Computed properties of Sr2Ag2ZrSe4S (Cm)

This crystal was derived from Sr2Ag2ZrS5 (C2/m; itself a constructed crystal) by replacing 80% of the S by Se in an ordered pattern.

Method
VASP relaxed the cell in HSE06, with PBE PAW potentials (S, Se, Sr_sv, Zr_sv, Ag), a 450 eV cutoff, Gaussian smearing of 0.02 eV, 25% exact exchange screened at 0.2 1/Å, and energies, forces and stresses corrected to twice the k-points along each axis by r2SCAN's change. A copy was also relaxed with r2SCAN (VASP).

Computing times, on virtual CPUs of a shared Intel Xeon server
Method | k-points | One run
HSE06 (VASP) | 3×3×3 | 9 min on 16 CPUs
r2SCAN (VASP) | 7×7×7 | 3.8 min on 6 CPUs
OFR2 (VASP) | 7×7×7 | 5.5 min on 2 CPUs
One run is the wall time to compute the 10-atom cell from scratch, at fixed geometry with those k-points, plus any analysis of its bands, orbitals and charges, which differs between methods. Semilocal runs correct the energies, forces and stresses of HSE06 (VASP) for a coarse k-mesh, and a single run's time leaves them out.

The formation energy's elemental references include the S8 molecule. The HSE06 k-mesh is coarse, which can put its gap about 0.1 eV off.

Structure
data_Sr2Ag2ZrSe4S
_symmetry_space_group_name_H-M 'Cm'
_symmetry_Int_Tables_number 8
_cell_length_a 13.441
_cell_length_b 4.005
_cell_length_c 10.67
_cell_angle_alpha 90
_cell_angle_beta 119.76
_cell_angle_gamma 90
loop_
_atom_site_label
_atom_site_fract_x
_atom_site_fract_y
_atom_site_fract_z
Se1 0.5021 0 0.5047
Se2 0.8285 0 0.7301
Se3 0.1744 0 0.2691
S1 0.6036 0 0.9454
Se4 0.3918 0 0.0556
Sr1 0.8493 0 0.259
Sr2 0.1536 0 0.7473
Zr1 0.0046 0 0.9971
Ag1 0.6503 0 0.4153
Ag2 0.3418 0 0.5763

Properties
Method | Band gap (eV) | Formation energy (eV/atom) | Volume per atom (Å³)
HSE06 | 0.97 | −1.412 | 24.93
r2SCAN | 0.41 | −1.461 | 24.93

In HSE06 the gap is indirect; the valence edge is mainly Se p and Ag d. PBEsol in the program VASP disagrees on the band gap, giving 0.00 eV.

Stability
At 0 K, the machine-learned potential SevenNet-0+D3(BJ) finds no imaginary vibration in a supercell of 80 atoms. Its HSE06 energy of mixing from Sr2Ag2ZrS5 and Sr2Ag2ZrSe5 in the C2/m structure is +3 meV/atom.